Relaxed point defects in Bi2SO6 (C2/c)

Each is one defect in a periodic cell, named by the atoms that it adds and removes. Nearby atoms may have rearranged, and its site needn't be the most stable one. Unless it was free, the lattice is the bulk crystal's, which may come from another functional.

One interstitial Fe atom (Bi20FeO60S10, charge +4, atomic moments summing to 3.8 μB), relaxed in HSE06:
91
Lattice="-7.113 6.3447 -0.0124 -4.7533 -6.3447 -7.8554 -2.3596 -8.4596 7.843" pbc="T T T"
O -5.241 -5.282 -7.114
O -8.809 -1.977 -6.852
O -6.698 -3.67 -6.141
S -5.454 -4.409 -5.957
O -11.301 -1.377 -5.638
O -9.277 -4.118 -4.902
O -9.139 0.136 -4.862
O -5.489 -5.205 -4.741
O -12.536 -3.174 -4.686
Bi -8.108 -6.419 -4.636
Bi -8.189 -2.147 -4.618
Bi -10.857 -4.187 -3.4
Bi -3.747 -6.261 -3.293
O -6.223 -7.445 -3.119
O -6.13 -3.181 -3.059
Bi -3.823 -2.085 -3.142
O -6.172 1.081 -3.125
O -9.788 -6.436 -2.976
O -2.71 -4.255 -2.96
O -9.864 -2.213 -2.986
O -7.879 -8.988 -2.336
O -7.684 -4.81 -2.26
O -7.637 -0.616 -2.329
O -7.611 3.639 -2.181
S -6.671 -12.436 -2.033
S -6.66 -8.26 -1.999
S -6.457 0.186 -2.001
S -6.476 -4.056 -1.934
O -5.274 -0.65 -1.736
O -5.574 -9.211 -1.613
O -12.532 -6.646 -1.586
O -5.335 -4.94 -1.632
O -3.305 -2.268 -1.025
O -10.233 -0.035 -1.023
O -7.219 -11.557 -0.928
O -10.476 -8.467 -0.936
O -6.902 -7.421 -0.821
Bi -9.235 -6.408 -0.781
O -6.732 -3.209 -0.757
Bi -9.129 -1.97 -0.821
O -6.736 0.991 -0.811
Bi -9.645 -10.55 -0.749
O -10.111 -4.238 -0.715
Bi -2.162 -4.189 -0.692
Bi -2.235 0.025 -0.637
Bi -5.91 -10.42 0.393
Bi -4.829 -6.26 0.559
Bi -4.976 -2.165 0.645
O -7.886 -9.574 0.708
Bi -12.172 -8.534 0.687
Bi -5.023 1.987 0.674
O -7.323 -1.073 0.849
O -7.361 3.185 0.819
O -7.107 -5.388 0.866
O -3.936 -4.235 0.857
O -10.723 -2.296 0.904
O -3.901 0.057 0.97
O -10.681 -5.9 1.076
Fe -10.396 -4.11 1.084
O -8.565 -3.649 1.626
O -8.784 -7.645 1.739
O -8.874 0.548 1.669
O -1.81 -1.622 1.755
O -6.643 -11.946 1.98
S -7.822 -8.691 1.962
O -6.422 -8.283 2.024
S -7.426 -4.511 1.989
S -7.659 -0.197 1.976
S -7.654 4.029 1.976
O -6.294 -3.647 2.299
O -6.511 0.688 2.252
O -11.153 -4.082 2.751
O -4.418 -6.268 2.89
O -4.452 -1.955 2.935
O -8.155 -9.533 3.088
O -7.798 -5.306 3.152
Bi -3.447 -4.276 3.235
O -7.869 -1.024 3.177
Bi -3.333 -8.349 3.415
Bi -10.423 -6.395 3.361
Bi -6.092 -2.041 4.504
Bi -6.117 -6.34 4.59
O -1.722 -5.25 4.655
O -8.584 -3.124 4.725
O -5.089 -4.376 4.799
O -5 -8.639 4.851
O -2.97 -7.065 5.572
S -8.788 -3.994 5.888
O -7.577 -4.801 6.126
O -5.649 -6.534 6.845
O -9.005 -3.145 7.075

One interstitial Fe atom (Bi20FeO60S10, charge +3, atomic moments summing to 4.8 μB), relaxed in HSE06:
91
Lattice="-7.113 6.3447 -0.0124 -4.7533 -6.3447 -7.8554 -2.3596 -8.4596 7.843" pbc="T T T"
O -5.237 -5.277 -7.114
O -8.784 -1.968 -6.853
O -6.692 -3.659 -6.148
S -5.457 -4.411 -5.955
O -11.309 -1.409 -5.636
O -9.252 -4.131 -4.865
O -9.156 0.137 -4.876
O -5.513 -5.212 -4.744
O -12.599 -3.178 -4.698
Bi -8.126 -6.417 -4.622
Bi -8.182 -2.154 -4.612
Bi -3.765 -6.252 -3.291
Bi -10.842 -4.185 -3.311
Bi -3.758 -2.092 -3.199
O -6.201 -7.446 -3.097
O -6.17 -3.161 -3.097
O -6.158 1.088 -3.114
O -9.824 -6.43 -2.98
O -2.721 -4.248 -2.994
O -9.855 -2.197 -2.984
O -7.867 -8.963 -2.298
O -7.657 -4.837 -2.273
O -7.637 -0.592 -2.311
O -7.629 3.64 -2.177
S -6.665 -12.454 -2.036
S -6.628 -8.261 -1.971
S -6.462 -4.056 -1.971
S -6.445 0.199 -1.988
O -5.294 -4.908 -1.698
O -5.275 -0.646 -1.716
O -5.555 -9.242 -1.621
O -12.532 -6.699 -1.618
O -3.277 -2.259 -1.036
O -10.238 -0.044 -1.039
O -7.17 -11.574 -0.913
O -10.485 -8.484 -0.942
O -10.145 -4.261 -0.857
O -6.825 -7.43 -0.784
Bi -9.285 -6.378 -0.761
O -6.709 -3.223 -0.779
Bi -9.134 -1.966 -0.83
O -6.723 1.013 -0.798
Bi -9.619 -10.538 -0.736
Bi -9.266 2.165 -0.699
Bi -2.25 0.022 -0.622
Bi -5.846 -10.462 0.41
Bi -4.781 -6.376 0.591
Bi -4.957 -2.2 0.619
O -7.817 -9.571 0.718
Bi -12.152 -8.518 0.689
Bi -5.032 1.995 0.702
O -7.32 -1.084 0.832
O -7.417 3.189 0.809
O -7.152 -5.392 0.851
O -3.885 -4.22 0.871
O -10.768 -2.161 0.878
O -10.774 -5.979 1.034
O -3.909 0.073 0.983
Fe -10.341 -4.086 1.096
O -8.568 -3.635 1.643
O -8.786 -7.664 1.726
O -1.822 -1.579 1.748
O -8.868 0.538 1.655
O -6.643 -11.956 2.001
S -7.798 -8.681 1.967
S -7.423 -4.523 1.978
S -7.65 -0.205 1.958
S -7.688 4.029 1.98
O -6.417 -8.224 2.065
O -6.507 0.682 2.229
O -6.285 -3.662 2.272
O -11.275 -4.078 2.836
O -4.414 -6.268 2.905
O -4.458 -1.964 2.941
O -8.129 -9.531 3.088
O -7.792 -5.299 3.15
Bi -3.441 -4.273 3.225
O -7.859 -1.032 3.159
Bi -10.461 -6.386 3.303
Bi -3.367 -8.376 3.425
Bi -6.102 -2.047 4.505
Bi -6.128 -6.328 4.619
O -1.716 -5.262 4.657
O -8.602 -3.133 4.72
O -5.089 -4.364 4.817
O -5.018 -8.608 4.88
O -2.99 -7.057 5.581
S -8.807 -3.994 5.891
O -7.597 -4.8 6.129
O -5.658 -6.518 6.867
O -9.021 -3.138 7.071

One interstitial Fe atom (Bi20FeO60S10, charge +2, atomic moments summing to 3.9 μB), loosely relaxed in HSE06:
91
Lattice="-7.113 6.3447 -0.0124 -4.7533 -6.3447 -7.8554 -2.3596 -8.4596 7.843" pbc="T T T"
O -5.106 -5.269 -7.006
O -8.592 -2.229 -6.86
O -6.633 -3.731 -6.031
S -5.444 -4.511 -5.761
O -11.232 -1.508 -5.653
O -4.248 -3.673 -5.53
O -9.116 0.045 -4.882
O -9.191 -4.148 -4.829
O -5.641 -5.433 -4.67
O -12.595 -3.188 -4.703
Bi -8.153 -6.454 -4.536
Bi -8.059 -2.248 -4.517
Bi -3.724 -2.016 -3.352
Bi -10.817 -4.149 -3.293
O -6.255 -3.223 -3.154
Bi -10.782 0.016 -3.234
O -6.358 1.069 -3.203
O -6.413 -7.449 -3.142
O -9.767 -2.206 -2.955
O -9.738 1.976 -2.999
O -9.79 -6.499 -2.911
O -7.681 -0.669 -2.27
O -7.756 -9.165 -2.205
O -7.711 -4.85 -2.209
O -7.729 3.646 -2.232
S -6.505 -4.055 -1.967
S -6.529 0.212 -2.025
S -6.629 -8.259 -1.943
O -12.514 -6.907 -1.752
O -5.309 -0.554 -1.781
O -5.327 -4.879 -1.699
O -5.385 -8.993 -1.645
O -10.404 -8.697 -0.964
O -3.256 -2.18 -0.987
O -10.256 -0.033 -1.001
O -6.856 -11.618 -0.936
O -10.255 -4.196 -0.906
O -6.803 1.055 -0.859
Bi -9.278 -10.56 -0.778
O -6.934 -7.391 -0.81
O -6.729 -3.165 -0.82
Bi -2.143 -4.136 -0.723
Bi -9.13 -1.959 -0.702
Bi -2.282 -0.04 -0.689
Bi -9.292 -6.211 -0.646
Fe -12.88 -6.326 0.375
Bi -4.749 -10.078 0.623
Bi -4.901 -6.246 0.626
Bi -4.946 -2.159 0.64
Bi -4.937 1.969 0.643
Bi -11.994 -8.913 0.715
O -7.542 -9.595 0.752
O -7.481 -5.267 0.783
O -7.363 -1.043 0.81
O -7.41 3.139 0.797
O -3.747 -8.217 0.933
O -11.076 -6.168 0.906
O -3.901 -4.158 0.919
O -3.892 0.029 0.937
O -8.894 -7.86 1.681
O -8.886 -3.58 1.716
O -1.76 -1.571 1.732
O -8.85 0.598 1.687
S -7.712 -8.7 1.904
S -7.713 -4.417 1.965
S -7.659 -0.194 1.979
S -7.665 3.989 1.96
O -6.487 -7.922 2.096
O -6.506 -3.626 2.222
O -6.478 0.629 2.264
O -4.422 -10.32 2.889
O -4.459 -6.191 2.88
O -4.446 -2.043 2.965
O -7.92 -9.528 3.106
O -7.957 -5.287 3.122
O -7.902 -1.063 3.137
Bi -10.473 -6.449 3.211
Bi -3.402 -4.251 3.194
Bi -10.426 -2.086 3.314
Bi -6.135 -6.295 4.548
O -1.529 -5.245 4.6
Bi -6.1 -2.106 4.587
O -8.668 -3.138 4.709
O -5.056 -4.371 4.84
O -5.043 -8.56 4.865
O -2.991 -6.932 5.455
S -1.824 -6.11 5.713
S -8.884 -4.02 5.865
O -7.697 -4.846 6.091
O -5.67 -6.539 6.83
O -9.088 -3.179 7.056

One interstitial Fe atom (Bi20FeO60S10, charge +1, atomic moments summing to 3 μB), loosely relaxed in HSE06:
91
Lattice="-7.113 6.3447 -0.0124 -4.7533 -6.3447 -7.8554 -2.3596 -8.4596 7.843" pbc="T T T"
O -5.101 -5.263 -7.017
O -8.636 -2.176 -6.859
O -6.673 -3.746 -6.076
S -5.484 -4.532 -5.789
O -11.264 -1.457 -5.64
O -4.315 -3.674 -5.478
O -9.247 -4.098 -4.859
O -9.112 0.021 -4.827
O -5.717 -5.454 -4.7
O -12.568 -3.188 -4.69
Bi -8.188 -6.434 -4.56
Bi -8.106 -2.214 -4.547
Bi -3.705 -2.029 -3.388
Bi -10.846 -4.128 -3.299
O -6.511 -7.435 -3.199
O -6.264 -3.215 -3.155
Bi -10.789 0.018 -3.241
O -6.317 1.036 -3.185
O -9.806 -2.194 -2.979
O -9.74 1.973 -2.992
O -9.793 -6.5 -2.94
O -7.721 3.681 -2.261
O -7.818 -9.167 -2.232
O -7.738 -4.823 -2.211
O -7.685 -0.661 -2.247
S -6.578 -12.482 -2.085
S -6.691 -8.254 -2
S -6.511 -4.05 -1.975
S -6.517 0.191 -2.002
O -5.437 -9.002 -1.779
O -12.458 -6.851 -1.735
O -5.349 -4.899 -1.725
O -5.314 -0.594 -1.742
O -10.479 -8.751 -1.016
O -3.231 -2.196 -0.964
O -10.24 -0.032 -1.017
O -6.926 -11.672 -0.885
O -10.297 -4.172 -0.862
Bi -9.336 -10.614 -0.766
O -6.946 -7.412 -0.844
O -6.71 -3.173 -0.812
O -6.779 1.056 -0.847
Bi -9.233 2.211 -0.755
Bi -9.127 -1.98 -0.652
Bi -2.25 -0.022 -0.717
Bi -9.326 -6.156 -0.643
Bi -4.951 -9.955 0.536
Fe -12.756 -6.088 0.526
Bi -4.809 -6.224 0.638
Bi -4.903 -2.156 0.612
Bi -4.929 1.988 0.638
Bi -12.018 -8.808 0.65
O -7.514 -9.595 0.792
O -7.577 -5.273 0.755
O -7.38 -1.039 0.805
O -7.335 3.134 0.818
O -3.855 -4.175 0.906
O -3.886 0.022 0.88
O -10.976 -6.426 0.97
O -10.664 -1.7 1.015
O -8.903 -7.91 1.729
O -1.773 -1.634 1.709
O -8.798 0.666 1.69
O -8.867 -3.553 1.766
S -7.695 -8.7 1.947
S -7.719 -4.441 1.962
S -7.649 -0.18 1.974
S -7.645 3.991 1.964
O -6.498 -7.882 2.131
O -6.477 -3.705 2.19
O -6.437 0.592 2.266
O -4.488 -10.293 2.819
O -4.417 -6.195 2.915
O -4.427 -2.052 2.949
O -7.874 -9.537 3.145
O -7.963 -5.325 3.105
O -7.931 -1.047 3.126
Bi -10.438 -6.503 3.205
Bi -3.39 -4.234 3.241
Bi -10.386 -2.117 3.247
Bi -6.102 -6.344 4.527
Bi -6.108 -2.092 4.6
O -1.59 -5.241 4.654
O -8.554 -3.17 4.719
O -5.048 -4.392 4.843
O -5.085 -8.547 4.877
O -2.937 -7.026 5.49
S -8.844 -4.041 5.861
O -7.707 -4.924 6.118
O -5.612 -6.492 6.826
O -9.05 -3.195 7.049

One interstitial Fe atom (Bi20FeO60S10, atomic moments summing to 2.1 μB), relaxed in HSE06:
91
Lattice="-7.113 6.3447 -0.0124 -4.7533 -6.3447 -7.8554 -2.3596 -8.4596 7.843" pbc="T T T"
O -4.907 -5.26 -7.02
O -8.542 -2.013 -6.917
O -6.471 -3.673 -6.19
S -5.264 -4.435 -5.863
O -11.314 -1.558 -5.632
O -9.18 -4.044 -4.939
O -9.262 -0.017 -4.903
O -5.731 -9.51 -4.784
Bi -8.233 -6.339 -4.669
O -5.555 -5.309 -4.723
Bi -8.094 -2.148 -4.624
Bi -10.858 -4.11 -3.378
O -6.569 -7.218 -3.298
Bi -3.825 -6.345 -3.262
Bi -3.752 -2.043 -3.18
O -6.273 -3.174 -3.107
O -9.886 -6.426 -3.023
O -9.707 -2.198 -2.985
O -2.777 -4.419 -2.88
O -5.785 0.93 -2.873
O -7.609 -9.16 -2.371
O -7.778 -4.797 -2.254
O -7.688 3.484 -2.258
O -5.219 -8.737 -2.157
S -6.578 -8.151 -2.18
O -7.572 -0.538 -2.213
S -6.519 -12.471 -2.013
S -6.555 -4.047 -1.966
O -12.513 -7.03 -1.794
S -6.331 0.122 -1.791
O -5.403 -4.92 -1.712
O -5.309 -0.859 -1.435
O -10.297 -8.568 -1.052
O -10.471 -4.24 -1.1
O -10.326 -0.12 -0.979
O -6.802 -7.45 -0.926
O -3.152 -2.217 -0.872
O -6.699 -11.599 -0.844
Bi -9.399 -6.269 -0.778
O -6.766 -3.221 -0.77
Bi -9.306 -10.542 -0.673
Bi -9.223 -2.015 -0.718
O -6.639 1.001 -0.669
Bi -2.182 -4.211 -0.63
Bi -2.21 0.063 -0.629
Bi -5.163 -9.949 0.139
Bi -12.049 -8.516 0.593
Bi -4.934 -2.165 0.647
Bi -4.919 2.153 0.617
O -11.058 -6.52 0.657
Bi -4.899 -6.276 0.653
O -7.523 3.183 0.749
O -7.624 -9.54 0.829
O -7.528 -5.365 0.829
O -7.406 -1.099 0.805
O -3.884 -4.198 0.917
O -3.967 0.125 0.888
O -3.796 -8.266 0.952
O -1.809 -1.437 1.645
O -8.868 0.584 1.646
O -8.976 -3.718 1.756
O -8.924 -7.87 1.88
Fe -11.463 -5.266 1.91
S -7.776 4.039 1.913
S -7.727 -8.689 2.026
S -7.77 -4.524 2.005
S -7.691 -0.226 1.957
O -6.499 -7.911 2.162
O -6.499 -12.026 2.334
O -6.586 -3.69 2.254
O -6.515 0.59 2.253
O -4.394 -6.235 2.903
O -4.429 -2.019 2.964
O -4.524 -10.252 3.145
O -7.983 -1.087 3.109
O -7.875 -9.554 3.201
O -7.982 -5.385 3.178
Bi -3.348 -8.418 3.264
Bi -3.358 -4.249 3.292
Bi -10.344 -6.797 3.703
Bi -6.062 -6.283 4.584
Bi -6.123 -2.12 4.557
O -8.735 -3.201 4.66
O -8.604 1.074 4.666
O -5.03 -4.285 4.849
O -5.117 -8.503 5.011
O -3.017 -6.854 5.597
S -8.953 -4.029 5.847
O -7.705 -4.73 6.176
O -5.634 -6.375 6.885
O -9.32 -3.164 6.966

One interstitial Fe atom (Bi20FeO60S10, charge -1, atomic moments summing to 2.9 μB), relaxed in HSE06:
91
Lattice="-7.113 6.3447 -0.0124 -4.7533 -6.3447 -7.8554 -2.3596 -8.4596 7.843" pbc="T T T"
O -4.928 -5.258 -7.015
O -8.535 -1.985 -6.924
O -6.469 -3.643 -6.191
S -5.283 -4.434 -5.855
O -11.351 -1.574 -5.63
O -9.202 -3.991 -4.938
O -9.299 -0.025 -4.935
Bi -8.299 -6.313 -4.678
O -5.617 -5.318 -4.733
Bi -8.104 -2.098 -4.636
Bi -10.87 -4.053 -3.365
O -6.699 -7.193 -3.346
Bi -3.854 -6.351 -3.267
Bi -3.744 -2.067 -3.188
O -6.245 -3.175 -3.092
O -9.918 -6.41 -3.027
O -9.7 -2.16 -2.984
O -2.86 -4.371 -2.871
O -5.725 0.853 -2.856
O -7.539 -9.209 -2.375
O -5.18 -8.576 -2.304
O -7.794 -4.764 -2.26
O -7.705 3.517 -2.262
S -6.582 -8.122 -2.228
O -7.528 -0.611 -2.158
S -6.517 -12.467 -1.997
S -6.549 -4.055 -1.967
O -12.514 -7.035 -1.797
S -6.299 0.08 -1.77
O -5.425 -4.963 -1.72
O -5.277 -0.893 -1.381
O -10.275 -8.557 -1.062
O -10.443 -4.22 -1.126
O -6.822 -7.425 -0.978
O -10.324 -0.136 -0.996
O -3.15 -2.242 -0.868
O -6.681 -11.604 -0.825
Bi -9.399 -6.262 -0.787
O -6.739 -3.243 -0.754
Bi -9.291 -10.533 -0.668
Bi -2.186 -4.238 -0.665
Bi -9.209 -2.02 -0.721
O -6.614 0.99 -0.671
Bi -2.22 0.062 -0.621
Bi -5.15 -9.921 0.146
Bi -12.047 -8.482 0.597
O -11.052 -6.509 0.634
Bi -4.922 -2.197 0.641
Bi -4.925 2.169 0.604
Bi -4.885 -6.333 0.659
O -7.542 3.183 0.723
O -7.626 -9.52 0.808
O -7.52 -5.387 0.844
O -7.382 -1.11 0.816
O -3.881 -4.233 0.905
O -3.979 0.142 0.865
O -10.837 -1.894 1.009
O -1.834 -1.436 1.612
O -8.852 0.569 1.648
O -8.967 -3.741 1.776
O -8.929 -7.87 1.889
Fe -11.411 -5.235 1.906
S -0.699 -2.312 1.901
S -7.734 -8.693 2.02
S -7.763 -4.549 2.021
S -7.67 -0.228 1.959
O -6.503 -7.918 2.169
O -6.5 0.602 2.245
O -6.579 -3.711 2.266
O -6.502 -12.064 2.368
O -4.398 -6.252 2.92
O -1.037 -3.18 3.033
O -4.434 -2.026 2.977
O -7.949 -1.081 3.12
O -4.506 -10.242 3.177
O -7.876 -9.582 3.174
O -7.97 -5.409 3.194
Bi -3.336 -8.416 3.289
Bi -3.368 -4.257 3.302
Bi -10.38 -6.783 3.718
Bi -6.06 -6.307 4.596
Bi -6.127 -2.128 4.561
O -8.681 -3.213 4.676
O -8.609 1.074 4.676
O -5.028 -4.287 4.863
O -5.12 -8.486 5.025
O -3.02 -6.843 5.621
S -8.949 -4.03 5.86
O -7.726 -4.763 6.21
O -5.626 -6.365 6.899
O -9.314 -3.151 6.968

One interstitial Fe atom (Bi20FeO60S10, charge -2, atomic moments summing to 2 μB), loosely relaxed in HSE06:
91
Lattice="-7.113 6.3447 -0.0124 -4.7533 -6.3447 -7.8554 -2.3596 -8.4596 7.843" pbc="T T T"
O -5.174 -5.373 -7.084
O -8.606 -2.02 -6.898
O -6.513 -3.583 -6.231
S -5.408 -4.485 -5.946
O -11.291 -1.505 -5.739
O -9.275 0.069 -4.998
O -5.731 -5.291 -4.76
O -9.035 -4.093 -4.769
O -12.647 -3.163 -4.726
Bi -8.079 -6.323 -4.585
Bi -8.12 -2.062 -4.596
Bi -10.79 -4.188 -3.385
Bi -10.878 -0.02 -3.416
O -9.901 -2.088 -3.256
Bi -3.734 -2.145 -3.197
O -6.208 -7.373 -3.125
O -6.529 -3.143 -3.06
O -9.861 -6.486 -2.966
O -9.831 1.913 -2.99
O -7.692 -0.288 -2.34
O -7.633 -9.063 -2.234
O -7.792 -4.962 -2.185
S -6.388 0.315 -2.062
S -6.548 -12.579 -1.987
S -6.458 -8.24 -1.972
S -6.827 -3.906 -1.851
O -5.36 -0.678 -1.757
O -5.272 -9.072 -1.726
O -12.471 -7.004 -1.663
O -5.581 -4.439 -1.32
O -2.898 -2.369 -1.182
O -10.325 -8.623 -0.987
O -3.526 -6.344 -0.955
O -6.874 -11.694 -0.856
O -10.421 -4.424 -0.864
O -7.452 -3.011 -0.865
O -6.52 1.229 -0.92
O -6.707 -7.394 -0.806
Bi -9.263 1.986 -0.768
Bi -9.248 -10.598 -0.68
Bi -9.357 -6.342 -0.658
Bi -2.203 -0.138 -0.658
Bi -9.856 -2.139 -0.64
Bi -12.049 -8.548 0.597
Bi -4.793 2.154 0.604
Bi -5.106 -10.762 0.682
Bi -5.09 -6.286 0.709
O -7.343 -9.511 0.83
O -7.543 -5.507 0.752
O -6.95 -0.675 0.822
O -7.542 3.151 0.76
O -4.401 -8.494 0.922
O -11.05 -6.411 0.949
Bi -4.722 -2.319 0.86
O -3.728 -4.287 1.002
O -3.724 0.331 1.091
Fe -7.249 -2.605 1.269
O -9.078 -2.149 1.326
O -8.939 -7.984 1.699
O -1.807 -1.517 1.742
O -8.68 0.66 1.791
S -7.633 -4.516 1.88
S -7.724 4.007 1.92
S -7.698 -8.701 2.007
S -7.413 0.008 2.033
O -6.532 -12.218 2.187
O -6.608 -7.79 2.332
O -9.017 -4.684 2.408
O -6.367 0.97 2.391
O -4.509 -10.639 2.901
O -4.199 -6.392 2.949
O -6.661 -4.971 2.913
Bi -10.433 -2.279 2.982
O -4.328 -2.068 3.042
O -7.921 -9.605 3.13
O -7.523 -0.978 3.115
Bi -10.51 -6.39 3.198
Bi -3.218 -4.42 3.308
O -8.35 -7.339 4.611
Bi -5.916 -6.442 4.58
O -8.495 -3.095 4.628
Bi -5.972 -2.153 4.618
O -8.6 0.968 4.697
O -4.813 -4.461 4.943
O -5.129 -8.663 4.966
O -9.864 -4.918 5.341
O -2.949 -7.06 5.563
S -8.792 -4.012 5.732
O -7.557 -4.724 6.089
O -5.52 -6.423 6.915
O -9.222 -3.228 6.902

One interstitial Fe atom (Bi20FeO60S10, charge -3, atomic moments summing to 1.1 μB), loosely relaxed in HSE06:
91
Lattice="-7.113 6.3447 -0.0124 -4.7533 -6.3447 -7.8554 -2.3596 -8.4596 7.843" pbc="T T T"
O -8.897 -1.995 -6.996
O -6.632 -5.311 -6.645
S -5.232 -5.144 -6.032
O -11.284 -1.622 -5.512
O -9.08 -4.2 -5.004
O -9.037 0.084 -5.026
Bi -8.037 -2.145 -4.912
Bi -8.129 -6.356 -4.833
O -12.72 -3.328 -4.706
O -5.452 -5.596 -4.586
Bi -3.859 -2.325 -3.674
O -6.234 -3.168 -3.302
Bi -10.804 -0.12 -3.311
Bi -10.731 -4.271 -3.236
O -9.796 -6.488 -3.148
O -5.852 -7.534 -2.984
O -2.747 -4.266 -3.018
O -6.426 1.213 -3.043
O -9.865 -2.251 -2.913
O -7.52 -4.994 -2.498
O -7.559 -8.979 -2.188
O -7.804 -0.542 -2.222
S -6.495 -4.028 -2.136
O -7.842 3.797 -2.082
S -6.264 -8.393 -1.874
S -6.621 0.285 -1.935
S -6.654 -12.421 -1.793
O -5.258 -4.688 -1.724
O -5.438 -0.521 -1.702
O -5.225 -9.387 -1.605
O -12.506 -6.783 -1.541
O -9.958 -4.444 -1.183
O -10.364 -8.477 -1.092
O -6.959 -3.176 -1.036
O -10.372 -0.073 -1.006
Bi -9.006 -6.487 -0.889
O -3.33 -2.197 -0.785
Bi -9.224 -2.011 -0.765
Bi -2.472 -0.016 -0.783
O -6.417 -7.557 -0.678
Bi -2.271 -4.075 -0.678
O -6.901 1.09 -0.731
O -6.983 -11.631 -0.596
Bi -9.532 -10.543 -0.526
Bi -5.029 -2.203 0.631
Bi -5.114 2.102 0.584
Bi -12.034 -8.121 0.666
Bi -4.824 -6.338 0.669
O -7.49 -5.302 0.669
Bi -11.45 -4.319 0.713
O -10.367 -6.312 0.782
O -7.491 -1.076 0.82
O -7.455 3.141 0.817
O -4.162 -0.05 0.864
O -3.876 -4.131 1
O -8.545 -8.275 1.099
O -3.778 -8.203 1.063
O -6.593 -9.666 1.289
O -8.881 -11.069 1.505
O -8.987 -3.624 1.486
O -8.93 0.627 1.65
Fe -7.107 -11.597 1.707
O -12.485 -6.014 1.824
S -7.83 -4.47 1.824
O -1.796 -1.623 1.793
S -7.419 -8.622 1.941
S -7.744 -0.168 1.945
S -7.714 3.926 2.04
O -6.539 -7.485 2.186
O -6.668 -3.657 2.168
O -6.56 0.658 2.167
O -4.491 -2.058 2.857
O -4.386 -6.161 3.019
O -8.177 -5.301 2.969
O -11.367 -3.994 2.995
O -7.891 -9.136 3.221
Bi -10.613 -6.333 3.227
O -7.975 -0.963 3.152
Bi -3.403 -4.177 3.286
Bi -3.393 -8.309 3.358
Bi -6.153 -6.272 4.489
Bi -6.113 -2.105 4.541
O -5.161 -8.261 4.714
O -5.123 -4.223 4.736
O -8.672 -3.097 4.832
O -1.714 -5.214 4.907
O -3.008 -6.991 5.794
S -8.978 -3.896 6.023
O -7.838 -4.774 6.291
O -5.795 -6.433 6.827
O -9.214 -3.01 7.165

One interstitial Fe atom (Bi20FeO60S10, charge -4, atomic moments summing to 2 μB), loosely relaxed in HSE06:
91
Lattice="-7.113 6.3447 -0.0124 -4.7533 -6.3447 -7.8554 -2.3596 -8.4596 7.843" pbc="T T T"
O -8.97 -2.126 -6.959
O -6.515 -5.507 -6.621
O -6.589 -2.81 -6.441
S -5.113 -5.216 -6.07
O -11.301 -1.598 -5.338
O -9.071 -4.211 -5.023
Bi -8.009 -2.171 -4.952
O -9.116 0.17 -4.92
Bi -8.106 -6.389 -4.839
O -12.683 -3.414 -4.671
O -5.297 -5.452 -4.571
Bi -3.583 -2.249 -3.423
Bi -10.703 -0.071 -3.361
O -6.271 -3.196 -3.333
Bi -10.706 -4.255 -3.238
O -9.703 -6.496 -3.142
O -6.279 1.078 -3.128
O -5.864 -7.55 -3.042
O -9.867 -2.297 -2.859
O -9.736 2.063 -2.788
O -7.569 -4.993 -2.461
O -7.753 -0.589 -2.256
O -7.64 -8.907 -2.243
S -6.525 -4.014 -2.146
S -6.593 0.246 -1.965
S -6.308 -8.389 -1.939
O -7.742 3.843 -1.89
O -12.666 -6.726 -1.841
O -5.335 -9.453 -1.673
O -5.295 -4.678 -1.723
O -5.42 -0.537 -1.604
O -10.085 -4.603 -1.159
O -10.474 -8.279 -1.118
O -6.979 -3.145 -1.054
Bi -9.001 -6.506 -0.893
O -3.331 -2.204 -0.94
O -10.267 0.004 -0.894
O -6.931 1.149 -0.854
O -7.32 -11.731 -0.846
Bi -2.441 -0.001 -0.777
O -6.419 -7.553 -0.735
Bi -2.214 -4.145 -0.598
Bi -9.316 -2.009 -0.616
Bi -9.635 -10.571 -0.532
Bi -11.659 -4.619 0.542
Bi -5.038 -2.154 0.531
Bi -12.034 -7.802 0.569
Bi -5.071 2.151 0.592
Bi -4.861 -6.273 0.654
O -7.496 -5.234 0.7
O -7.55 -1.019 0.734
O -4.061 -0.092 0.834
O -3.941 -4.093 0.928
O -7.241 3.155 0.907
O -10.31 -6.323 1.026
O -6.676 -9.712 1.088
O -3.761 -8.075 1.072
O -8.66 -8.39 1.173
Fe -7.096 -11.695 1.401
O -8.901 -3.513 1.596
O -8.894 0.718 1.656
O -1.772 -1.762 1.794
S -7.458 -8.76 1.903
S -7.774 -4.399 1.867
S -7.751 -0.144 1.905
O -6.519 0.596 2.14
S -7.647 3.885 2.123
O -6.612 -7.607 2.19
O -6.572 -3.627 2.182
O -5.533 -11.997 2.558
O -4.528 -1.962 2.786
O -4.487 -6.077 2.982
O -8.092 -5.25 3.015
O -7.82 -9.43 3.148
O -8.01 -0.978 3.075
Bi -3.51 -4.088 3.243
Bi -3.361 -8.338 3.319
Bi -10.538 -6.259 3.342
O -11.121 -3.999 3.522
Bi -6.164 -6.287 4.448
Bi -6.136 -2.054 4.513
O -5.273 -8.326 4.679
O -1.995 -5.212 4.701
O -5.164 -4.129 4.73
O -8.607 -3.096 4.861
O -3.122 -7.131 5.544
S -2.104 -6.118 5.825
S -8.881 -3.838 6.096
O -7.736 -4.724 6.341
O -5.675 -6.381 6.82
O -9.057 -2.894 7.203
